Relaxed surfaces of Zr2S (P63/mmc)

Miller indices refer to the conventional cell with roughly a = 3.4 Å, c = 11.9 Å. A slab's termination, or an adsorbate's site, needn't be the most stable one. Unless it was free, the lattice is the bulk crystal's, which may come from another functional.

A (10-13) slab (10 S and 20 Zr atoms), relaxed in r2SCAN:
30
Lattice="3.4458 0 0 1.7229 14.9131 0 0 0 25.7398" pbc="T T F"
S 3.446 7.181 7.392
Zr 1.723 9.078 7.882
Zr 3.446 4.669 8.13
Zr 3.446 1.42 8.288
Zr 3.446 11.646 8.529
S 1.723 13.747 8.515
S 1.723 5.344 9.895
Zr 3.446 7.351 10.092
Zr 1.723 2.77 10.417
Zr 3.446 14.463 10.46
Zr 1.723 9.896 10.887
S 3.446 11.908 11.101
S 3.446 3.565 12.249
Zr 1.723 5.592 12.523
Zr 3.446 0.961 12.778
Zr 1.723 12.742 12.962
Zr 3.446 8.112 13.217
S 1.723 10.138 13.491
S 1.723 1.796 14.638
Zr 3.446 3.808 14.853
Zr 3.446 10.934 15.322
Zr 3.446 14.154 15.279
Zr 1.723 6.353 15.648
S 3.446 8.359 15.845
Zr 1.723 2.057 17.21
S 1.723 14.87 17.224
Zr 1.723 12.284 17.451
Zr 1.723 9.034 17.61
Zr 3.446 4.626 17.857
S 1.723 6.522 18.347

A (10-10) slab (10 S and 20 Zr atoms), relaxed in r2SCAN:
30
Lattice="3.4458 0 0 0 11.927 0 0 0 29.9206" pbc="T T F"
S 0 2.982 7.473
Zr 1.723 1.324 8.584
Zr 1.723 4.639 8.584
Zr 0 7.067 9.573
Zr 0 10.823 9.573
S 1.723 8.945 10.323
S 1.723 2.982 10.566
Zr 0 1.241 11.583
Zr 0 4.722 11.583
Zr 1.723 7.219 12.448
Zr 1.723 10.671 12.448
S 0 8.945 13.416
S 0 2.982 13.546
Zr 1.723 1.232 14.529
Zr 1.723 4.731 14.529
Zr 0 7.196 15.391
Zr 0 10.695 15.391
S 1.723 8.945 16.375
S 1.723 2.982 16.505
Zr 0 1.256 17.472
Zr 0 4.708 17.472
Zr 1.723 7.205 18.338
Zr 1.723 10.686 18.338
S 0 8.945 19.355
S 0 2.982 19.598
Zr 1.723 1.104 20.348
Zr 1.723 4.86 20.348
Zr 0 7.288 21.337
Zr 0 10.603 21.337
S 1.723 8.945 22.448

A (0001) slab (4 S and 8 Zr atoms), relaxed in r2SCAN:
12
Lattice="3.4458 0 0 0 5.9682 0 0 0 26.927" pbc="T T F"
S 0 5.857 7.709
Zr 1.723 0.996 9.213
Zr 0 3.98 9.336
Zr 0 2.009 11.686
Zr 1.723 5.026 11.694
S 1.723 3.021 13.45
S 0 0.037 13.477
Zr 0 2.042 15.233
Zr 1.723 4.993 15.241
Zr 1.723 0.996 17.591
Zr 0 3.98 17.714
S 1.723 2.872 19.218

A (10-11) slab (10 S and 20 Zr atoms), relaxed in r2SCAN:
30
Lattice="3.4458 0 0 1.7229 12.2947 0 0 0 28.027" pbc="T T F"
S 3.446 2.835 7.386
Zr 1.723 7.292 7.728
Zr 1.723 0.997 8.071
Zr 1.723 10.571 8.498
Zr 1.723 4.345 8.735
S 3.446 8.673 9.016
S 1.723 2.198 10.35
Zr 3.446 6.502 10.442
Zr 3.446 0.233 10.909
Zr 3.446 9.872 11.345
Zr 3.446 3.653 11.732
S 1.723 7.933 11.877
S 3.446 1.468 13.262
Zr 1.723 5.75 13.354
Zr 3.446 11.804 13.802
Zr 1.723 9.164 14.225
Zr 1.723 2.923 14.673
S 3.446 7.205 14.765
S 1.723 0.74 16.15
Zr 3.446 5.02 16.295
Zr 1.723 11.096 16.682
Zr 3.446 8.44 17.118
Zr 3.446 2.171 17.585
S 1.723 6.475 17.677
S 0 0 19.011
Zr 1.723 4.328 19.292
Zr 3.446 10.397 19.529
Zr 1.723 7.677 19.956
Zr 1.723 1.381 20.299
S 3.446 5.838 20.641

A (30-31) slab (22 S and 44 Zr atoms), relaxed in r2SCAN:
66
Lattice="3.4458 0 0 1.7229 35.9054 0 0 0 27.3908" pbc="T T F"
S 3.446 2.769 7.621
S 3.446 14.867 8.208
Zr 1.723 1.079 8.641
Zr 1.723 4.361 8.841
Zr 1.723 13.108 9.166
Zr 1.723 31.089 9.183
Zr 1.723 16.449 9.422
S 3.446 26.747 9.543
Zr 1.723 34.42 9.458
Zr 3.446 6.75 9.89
Zr 3.446 10.603 9.983
S 3.446 32.633 10.263
Zr 1.723 25.046 10.543
S 1.723 8.657 10.589
S 1.723 2.608 10.717
Zr 3.446 18.788 10.666
Zr 1.723 28.399 10.699
Zr 3.446 22.519 11.21
S 1.723 14.626 11.259
Zr 3.446 0.808 11.613
S 1.723 20.537 11.66
Zr 3.446 4.279 11.852
Zr 3.446 30.746 12.032
Zr 3.446 12.809 12.134
Zr 3.446 16.288 12.403
Zr 3.446 34.2 12.369
S 1.723 26.551 12.619
Zr 1.723 6.785 12.658
Zr 1.723 10.251 12.835
S 1.723 32.388 13.174
Zr 3.446 24.735 13.488
Zr 1.723 18.655 13.62
S 3.446 2.42 13.69
S 3.446 8.474 13.7
Zr 3.446 28.144 13.771
Zr 1.723 22.064 13.903
S 3.446 14.411 14.217
Zr 1.723 0.643 14.556
Zr 1.723 4.109 14.733
S 3.446 20.248 14.772
Zr 1.723 12.599 15.022
Zr 1.723 30.511 14.988
Zr 1.723 33.99 15.257
Zr 1.723 16.053 15.359
Zr 3.446 6.615 15.539
S 3.446 26.262 15.73
Zr 3.446 10.085 15.778
S 3.446 32.173 16.132
Zr 1.723 24.28 16.181
S 1.723 8.286 16.674
Zr 3.446 18.4 16.692
Zr 1.723 28.011 16.724
S 1.723 2.237 16.802
Zr 3.446 21.754 16.848
S 1.723 14.166 17.128
Zr 3.446 0.291 17.408
Zr 3.446 4.144 17.501
S 1.723 20.052 17.847
Zr 3.446 12.379 17.933
Zr 3.446 30.35 17.969
Zr 3.446 15.71 18.207
Zr 3.446 33.692 18.225
Zr 1.723 6.533 18.55
Zr 1.723 9.815 18.75
S 1.723 31.932 19.183
S 3.446 8.125 19.77

A (10-12) slab (10 S and 20 Zr atoms), relaxed in r2SCAN with the first 11 atoms held:
30
Lattice="3.4458 0 0 0 13.337 0 0 0 27.4537" pbc="T T F"
Zr 1.723 7.343 11.739
S 0 5.329 11.844
S 1.723 11.997 11.844
Zr 0 9.983 11.948
Zr 0 2.869 12.837
Zr 0 13.122 13.518
Zr 0 6.008 14.408
S 1.723 3.993 14.512
S 0 10.662 14.512
Zr 1.723 8.647 14.616
Zr 1.723 1.534 15.506
Zr 0 5.522 7.668
Zr 0 2.581 8.293
S 0 0.051 8.984
Zr 0 8.629 9.105
S 1.723 6.649 9.206
Zr 1.723 11.334 9.349
Zr 1.723 4.228 10.225
Zr 1.723 1.09 10.777
Zr 1.723 11.812 16.234
Zr 1.723 4.705 17.028
S 1.723 9.362 17.138
S 0 2.667 17.166
Zr 0 7.363 17.33
Zr 0 0.265 18.311
Zr 0 10.318 18.741
Zr 0 3.401 19.651
Zr 1.723 6.074 19.815
S 1.723 1.431 19.94
S 0 8.015 19.972

A (30-32) slab (22 S and 44 Zr atoms), relaxed in r2SCAN:
66
Lattice="3.4458 0 0 0 36.2755 0 0 0 26.7738" pbc="T T F"
S 0 2.8 7.364
Zr 1.723 0.998 8.183
Zr 0 31.327 8.318
S 1.723 26.875 8.355
Zr 1.723 4.3 8.69
Zr 0 34.615 8.825
Zr 0 25.105 9.204
Zr 1.723 19.083 9.429
S 0 14.691 9.51
S 1.723 32.778 9.524
Zr 0 28.494 9.571
Zr 1.723 22.448 9.873
Zr 0 6.558 10.081
S 1.723 2.351 10.382
Zr 1.723 12.912 10.382
S 0 20.596 10.561
Zr 1.723 16.266 10.772
Zr 0 10.327 10.861
Zr 0 0.462 11.091
S 1.723 8.291 11.129
Zr 1.723 30.753 11.123
S 0 26.505 11.366
Zr 0 3.929 11.649
Zr 1.723 34.156 11.75
Zr 1.723 24.611 12.106
Zr 0 18.576 12.21
S 0 32.278 12.444
S 1.723 14.284 12.554
Zr 1.723 28.065 12.635
Zr 0 22.018 12.767
Zr 1.723 6.24 12.978
S 0 1.904 13.311
Zr 0 12.39 13.285
Zr 1.723 9.666 13.489
S 1.723 20.152 13.463
Zr 0 15.816 13.795
Zr 1.723 0.038 14.007
Zr 0 30.267 14.139
S 0 7.772 14.219
S 1.723 26.053 14.33
Zr 1.723 3.48 14.564
Zr 0 33.72 14.668
Zr 0 24.175 15.023
Zr 1.723 18.127 15.125
S 1.723 31.826 15.408
S 0 13.765 15.645
Zr 1.723 21.595 15.682
Zr 0 27.579 15.651
Zr 1.723 11.729 15.913
Zr 0 5.79 16.001
S 1.723 1.46 16.213
Zr 0 9.144 16.392
S 0 19.705 16.392
Zr 1.723 15.498 16.693
Zr 0 35.884 16.901
S 0 25.553 17.25
Zr 1.723 29.837 17.203
Zr 0 2.973 17.345
S 1.723 7.365 17.264
Zr 1.723 33.226 17.57
Zr 1.723 23.716 17.949
Zr 0 17.756 18.084
S 0 31.456 18.418
Zr 1.723 27.005 18.456
Zr 0 21.059 18.591
S 1.723 19.256 19.41

A (20-25) slab (18 S and 36 Zr atoms), relaxed in r2SCAN with the first 21 atoms held:
54
Lattice="3.4458 0 0 1.7229 28.1361 0 0 0 26.2613" pbc="T T F"
Zr 1.723 23.901 11.084
S 3.446 25.917 11.171
Zr 1.723 16.735 11.295
Zr 1.723 13.6 11.68
S 3.446 4.419 11.804
Zr 1.723 6.434 11.891
Zr 3.446 9.042 12.349
S 1.723 11.057 12.436
Zr 3.446 1.876 12.56
Zr 1.723 26.877 12.945
S 3.446 17.696 13.069
Zr 1.723 19.711 13.156
Zr 3.446 22.319 13.614
S 1.723 24.334 13.701
Zr 3.446 15.153 13.825
Zr 3.446 12.018 14.21
S 1.723 2.836 14.334
Zr 3.446 4.852 14.421
Zr 1.723 7.46 14.879
S 3.446 9.475 14.966
Zr 1.723 0.294 15.09
Zr 3.446 5.002 7.67
S 3.446 20.893 7.897
Zr 3.446 2.007 8.022
Zr 1.723 22.829 8.191
S 1.723 27.556 8.46
Zr 3.446 25.458 8.618
Zr 3.446 18.453 8.849
S 1.723 5.992 9.305
Zr 3.446 15.264 9.255
Zr 3.446 7.984 9.396
S 3.446 12.734 9.789
Zr 1.723 10.655 9.89
Zr 1.723 3.48 10.091
Zr 1.723 0.296 10.342
S 1.723 19.262 10.56
Zr 3.446 21.275 10.574
Zr 3.446 25.284 15.467
S 1.723 16.112 15.584
Zr 3.446 18.159 15.644
Zr 1.723 20.774 16.189
S 3.446 22.774 16.209
Zr 1.723 13.613 16.473
Zr 1.723 10.297 16.624
Zr 1.723 3.278 16.887
S 3.446 1.176 16.981
Zr 3.446 5.911 17.296
Zr 1.723 26.775 17.5
S 1.723 7.843 17.576
Zr 1.723 23.594 17.918
Zr 1.723 16.6 18.127
S 3.446 14.613 18.212
Zr 3.446 19.249 18.545
S 1.723 21.17 18.88

A (20-21) slab (14 S and 28 Zr atoms), relaxed in r2SCAN:
42
Lattice="3.4458 0 0 1.7229 24.04 0 0 0 26.1039" pbc="T T F"
S 3.446 2.809 7.369
Zr 1.723 1.046 8.272
Zr 1.723 4.375 8.615
Zr 1.723 19.121 8.739
S 3.446 14.758 9.017
Zr 1.723 22.459 9.044
S 3.446 20.655 9.836
Zr 3.446 6.696 9.912
Zr 1.723 13.022 9.967
Zr 1.723 16.387 10.206
S 1.723 2.514 10.399
Zr 3.446 10.467 10.55
S 1.723 8.452 10.915
Zr 3.446 0.665 11.197
Zr 3.446 4.148 11.586
Zr 3.446 18.72 11.574
Zr 3.446 22.168 11.974
S 1.723 14.482 12.079
Zr 1.723 6.502 12.842
S 1.723 20.344 12.757
Zr 3.446 12.63 12.896
Zr 1.723 9.928 13.207
S 3.446 2.214 13.347
Zr 3.446 16.056 13.262
S 3.446 8.077 14.025
Zr 1.723 0.39 14.13
Zr 1.723 3.839 14.53
Zr 1.723 18.41 14.518
Zr 1.723 21.893 14.906
S 3.446 14.107 15.189
Zr 1.723 12.091 15.554
S 3.446 20.045 15.705
Zr 3.446 6.172 15.898
Zr 3.446 9.537 16.137
Zr 1.723 15.863 16.192
S 1.723 1.904 16.267
Zr 3.446 0.099 17.06
S 1.723 7.801 17.087
Zr 3.446 3.437 17.365
Zr 3.446 18.183 17.489
Zr 3.446 21.512 17.832
S 1.723 19.749 18.735

A (20-25) slab (18 S and 36 Zr atoms), relaxed in r2SCAN:
54
Lattice="3.4458 0 0 1.7229 28.1361 0 0 0 25.9995" pbc="T T F"
S 1.723 22.353 7.478
Zr 3.446 24.27 7.816
Zr 1.723 3.355 7.875
S 1.723 0.777 7.98
Zr 1.723 26.887 8.226
Zr 1.723 19.953 8.478
S 3.446 7.809 8.79
Zr 1.723 16.813 8.925
Zr 1.723 9.702 9.124
Zr 3.446 5.241 9.497
S 1.723 14.311 9.516
Zr 3.446 12.254 9.67
Zr 3.446 1.731 9.853
S 3.446 20.786 10.179
Zr 1.723 22.788 10.172
Zr 3.446 25.374 10.738
S 1.723 27.378 10.751
Zr 3.446 18.288 10.961
S 1.723 6.053 11.304
Zr 3.446 15.145 11.406
Zr 3.446 8.091 11.457
Zr 1.723 3.483 11.894
Zr 1.723 10.627 12.116
S 3.446 12.658 12.245
Zr 1.723 0.325 12.468
S 1.723 19.28 12.7
Zr 3.446 21.321 12.765
Zr 1.723 23.874 13.235
S 3.446 25.915 13.299
Zr 1.723 16.734 13.532
S 3.446 4.401 13.755
Zr 1.723 6.431 13.884
Zr 1.723 13.576 14.105
Zr 3.446 8.968 14.543
Zr 3.446 1.914 14.594
S 1.723 11.006 14.695
Zr 1.723 26.907 15.039
S 3.446 17.816 15.249
Zr 1.723 19.821 15.262
Zr 3.446 22.407 15.828
S 1.723 24.409 15.82
Zr 3.446 15.328 16.146
Zr 3.446 4.804 16.33
S 1.723 2.748 16.483
Zr 3.446 11.818 16.502
Zr 1.723 7.357 16.876
Zr 1.723 0.246 17.075
S 3.446 9.25 17.209
Zr 3.446 25.242 17.522
Zr 3.446 18.308 17.774
S 1.723 16.281 18.02
Zr 1.723 13.703 18.124
Zr 1.723 20.925 18.183
S 3.446 22.841 18.522

A (20-23) slab (16 S and 32 Zr atoms), relaxed in r2SCAN with the first 18 atoms held:
48
Lattice="3.4458 0 0 1.7229 25.4787 0 0 0 26.3263" pbc="T T F"
S 3.446 13.958 11.691
Zr 3.446 3.037 11.842
Zr 1.723 11.966 12.005
Zr 3.446 9.319 12.075
Zr 1.723 18.248 12.238
S 1.723 7.326 12.389
S 3.446 0.695 13.088
Zr 1.723 15.252 13.239
Zr 3.446 24.181 13.402
Zr 1.723 21.534 13.471
Zr 1.723 4.984 13.635
S 3.446 19.541 13.786
S 1.723 12.91 14.485
Zr 1.723 1.988 14.636
Zr 3.446 10.917 14.799
Zr 1.723 8.27 14.868
Zr 3.446 17.199 15.032
S 3.446 6.278 15.183
S 3.446 2.699 7.43
Zr 1.723 0.773 7.907
Zr 1.723 23.569 8.044
S 3.446 21.619 8.098
Zr 1.723 7.109 8.209
S 1.723 14.942 8.81
Zr 1.723 4.065 8.921
Zr 1.723 10.298 9.34
Zr 3.446 13.032 9.281
S 3.446 8.342 9.642
Zr 3.446 19.446 9.554
S 1.723 1.754 10.296
Zr 3.446 16.241 10.343
Zr 3.446 22.54 10.658
Zr 1.723 25.216 10.665
Zr 3.446 6.029 10.83
S 1.723 20.57 11.042
S 3.446 25.133 15.836
Zr 3.446 14.175 15.976
Zr 3.446 20.437 16.206
Zr 1.723 23.157 16.151
Zr 3.446 3.945 16.541
S 1.723 18.424 16.722
S 3.446 11.885 17.249
Zr 3.446 0.898 17.26
Zr 1.723 9.926 17.537
Zr 3.446 7.19 17.596
Zr 1.723 16.006 17.72
S 1.723 5.281 18.058
Zr 1.723 13.163 18.665

A (11-26) slab (16 S and 32 Zr atoms), relaxed in r2SCAN:
48
Lattice="5.9682 0 0 0 15.7834 0 0 0 24.4187" pbc="T T F"
S 0.022 4.645 7.507
S 2.962 12.537 7.507
Zr 1.109 6.948 7.731
Zr 1.875 14.84 7.731
Zr 0.94 2.105 7.983
Zr 2.045 9.997 7.983
Zr 4.004 5.823 8.814
Zr 4.948 13.715 8.814
S 3.004 3.393 8.873
S 5.948 11.284 8.873
Zr 3.915 0.918 9.096
Zr 5.038 8.81 9.096
Zr 1.006 4.646 10.032
Zr 1.978 12.537 10.032
S 5.911 2.211 10.28
S 3.041 10.102 10.28
Zr 2.07 7.659 10.483
Zr 0.915 15.551 10.483
Zr 3.941 3.58 11.375
Zr 5.011 11.472 11.375
S 2.928 1.113 11.522
S 0.056 9.005 11.522
Zr 5.04 6.536 11.689
Zr 3.912 14.428 11.689
Zr 0.928 2.462 12.729
Zr 2.056 10.354 12.729
S 3.04 7.885 12.897
S 5.912 15.777 12.897
Zr 2.027 5.419 13.044
Zr 0.957 13.31 13.044
Zr 3.899 1.339 13.936
Zr 5.054 9.231 13.936
S 0.057 6.788 14.139
S 2.927 14.68 14.139
Zr 4.962 4.353 14.387
Zr 3.99 12.245 14.387
Zr 0.931 0.189 15.322
Zr 2.053 8.08 15.322
S 2.964 5.606 15.546
S 0.02 13.498 15.546
Zr 1.964 3.176 15.605
Zr 1.02 11.067 15.605
Zr 5.029 6.894 16.436
Zr 3.924 14.785 16.436
Zr 4.859 2.05 16.687
Zr 4.093 9.942 16.687
S 5.946 4.354 16.912
S 3.006 12.245 16.912

A (31-40) slab (26 S and 52 Zr atoms), relaxed in r2SCAN:
78
Lattice="11.927 0 0 0 12.4239 0 0 0 26.5871" pbc="T T F"
S 2.982 12.333 7.436
S 2.982 3.302 8.306
Zr 1.203 10.672 8.384
Zr 4.761 10.672 8.384
Zr 7.107 8.559 8.802
Zr 10.783 8.559 8.802
S 8.945 6.697 8.928
Zr 1.329 1.359 9.009
Zr 4.635 1.359 9.009
S 2.982 6.68 9.044
Zr 7.121 11.976 9.514
Zr 10.769 11.976 9.514
Zr 1.312 4.763 9.745
Zr 4.652 4.763 9.745
S 8.945 10.079 9.804
S 2.982 10.045 10.127
Zr 7.036 2.857 10.408
Zr 10.855 2.857 10.408
Zr 1.292 8.017 10.512
Zr 4.672 8.017 10.512
S 8.945 1.038 10.697
S 2.982 0.931 10.938
Zr 7.202 6.228 10.927
Zr 10.688 6.228 10.927
Zr 1.237 11.46 11.535
Zr 4.726 11.46 11.535
S 8.945 4.293 11.558
S 2.982 4.29 11.677
Zr 7.188 9.552 11.818
Zr 10.703 9.552 11.818
Zr 1.268 2.373 12.332
Zr 4.695 2.373 12.332
S 8.945 7.645 12.332
S 2.982 7.604 12.503
Zr 7.218 0.512 12.723
Zr 10.673 0.512 12.723
Zr 1.21 5.717 13.017
Zr 4.754 5.717 13.017
S 8.945 11.004 13.159
S 2.982 10.977 13.428
Zr 7.173 3.839 13.571
Zr 10.717 3.839 13.571
Zr 1.254 9.045 13.864
Zr 4.709 9.045 13.864
S 8.945 1.953 14.084
S 2.982 1.912 14.255
Zr 7.232 7.184 14.255
Zr 10.659 7.184 14.255
Zr 1.224 0.005 14.769
Zr 4.739 0.005 14.769
S 8.945 5.267 14.91
S 2.982 5.264 15.029
Zr 7.201 10.521 15.052
Zr 10.69 10.521 15.052
S 8.945 8.626 15.649
Zr 1.239 3.329 15.66
Zr 4.725 3.329 15.66
S 2.982 8.519 15.891
Zr 7.255 1.54 16.075
Zr 10.635 1.54 16.075
Zr 1.072 6.7 16.179
Zr 4.891 6.7 16.179
S 8.945 11.936 16.46
Zr 7.275 4.794 16.842
Zr 10.615 4.794 16.842
S 2.982 11.901 16.783
Zr 1.158 10.005 17.074
Zr 4.806 10.005 17.074
S 8.945 2.876 17.543
Zr 7.292 8.198 17.578
Zr 10.598 8.198 17.578
S 2.982 2.86 17.659
Zr 1.144 0.998 17.785
Zr 4.82 0.998 17.785
Zr 7.166 11.309 18.203
Zr 10.724 11.309 18.203
S 8.945 6.254 18.281
S 8.945 9.648 19.151

A (20-23) slab (16 S and 32 Zr atoms), relaxed in r2SCAN:
48
Lattice="3.4458 0 0 1.7229 25.4787 0 0 0 25.4769" pbc="T T F"
S 3.446 2.781 7.367
Zr 1.723 0.86 7.847
Zr 1.723 23.664 7.946
Zr 1.723 17.353 7.958
S 3.446 21.743 8.078
Zr 1.723 7.168 8.221
S 1.723 14.944 8.812
Zr 1.723 4.127 8.873
Zr 1.723 10.298 9.411
Zr 3.446 13.002 9.377
Zr 3.446 19.376 9.358
S 3.446 8.347 9.692
S 1.723 1.808 10.244
Zr 3.446 16.186 10.478
Zr 3.446 22.633 10.603
Zr 1.723 25.272 10.605
Zr 3.446 6.028 10.836
S 1.723 20.627 10.929
Zr 3.446 3.084 11.791
S 3.446 13.903 11.791
Zr 3.446 9.255 12.146
Zr 1.723 11.909 12.1
Zr 1.723 18.25 12.133
S 1.723 7.257 12.427
S 3.446 0.764 13.05
Zr 1.723 15.25 13.344
Zr 3.446 24.245 13.331
Zr 1.723 21.591 13.377
Zr 1.723 4.937 13.686
S 3.446 19.596 13.686
S 1.723 12.872 14.547
Zr 1.723 1.993 14.641
Zr 1.723 8.228 14.872
Zr 3.446 10.867 14.874
Zr 3.446 17.313 14.999
S 3.446 6.213 15.233
S 3.446 25.152 15.784
Zr 3.446 14.123 16.119
Zr 3.446 20.497 16.1
Zr 1.723 23.202 16.066
Zr 3.446 3.894 16.604
S 1.723 18.556 16.665
Zr 3.446 0.853 17.256
S 3.446 11.757 17.399
Zr 1.723 9.836 17.531
Zr 1.723 16.147 17.519
Zr 3.446 7.161 17.63
S 1.723 5.24 18.11

A (10-12) slab (10 S and 20 Zr atoms), relaxed in r2SCAN:
30
Lattice="3.4458 0 0 0 13.337 0 0 0 27.6623" pbc="T T F"
Zr 1.723 3.757 7.834
S 1.723 1.246 8.33
S 0 8.086 8.418
Zr 1.723 9.993 8.527
Zr 0 12.594 8.763
Zr 0 5.633 9.426
Zr 0 2.323 10.112
Zr 0 8.702 11.039
S 1.723 6.682 11.141
S 0 13.27 11.241
Zr 1.723 11.284 11.398
Zr 1.723 4.183 12.009
Zr 1.723 1.113 12.87
S 0 5.302 13.717
Zr 1.723 7.359 13.686
S 1.723 12.025 13.946
Zr 0 9.967 13.976
Zr 0 2.876 14.792
Zr 0 13.144 15.653
Zr 0 6.043 16.264
S 1.723 4.056 16.422
S 0 10.644 16.522
Zr 1.723 8.624 16.624
Zr 1.723 1.666 17.551
Zr 1.723 11.694 18.236
Zr 1.723 4.732 18.899
Zr 0 7.333 19.135
S 1.723 9.241 19.245
S 0 2.743 19.332
Zr 0 0.232 19.828

A (10-15) slab (12 S and 24 Zr atoms), relaxed in r2SCAN:
36
Lattice="3.4458 0 0 1.7229 19.1018 0 0 0 25.6119" pbc="T T F"
S 1.723 12.056 7.595
Zr 3.446 5.077 7.749
Zr 1.723 14.476 7.862
S 3.446 1.066 8.519
Zr 1.723 17.562 8.582
Zr 1.723 7.309 8.917
Zr 1.723 2.838 9.352
S 3.446 9.291 9.494
Zr 3.446 11.966 9.508
Zr 3.446 15.093 10.295
S 3.446 17.717 10.476
Zr 3.446 5.047 10.781
Zr 3.446 0.504 11.14
S 1.723 6.969 11.489
Zr 1.723 9.643 11.509
Zr 1.723 12.702 12.113
S 1.723 15.388 12.266
Zr 1.723 2.727 12.546
Zr 3.446 17.283 13.066
S 3.446 4.622 13.346
Zr 3.446 7.308 13.499
Zr 3.446 10.368 14.102
S 3.446 13.042 14.123
Zr 3.446 0.405 14.472
Zr 1.723 14.963 14.831
S 1.723 2.294 15.136
Zr 1.723 4.918 15.317
Zr 1.723 8.045 16.104
S 1.723 10.719 16.118
Zr 3.446 17.172 16.26
Zr 3.446 12.702 16.695
Zr 3.446 2.449 17.03
S 1.723 18.944 17.093
Zr 3.446 5.535 17.749
Zr 1.723 14.933 17.863
S 3.446 7.954 18.017
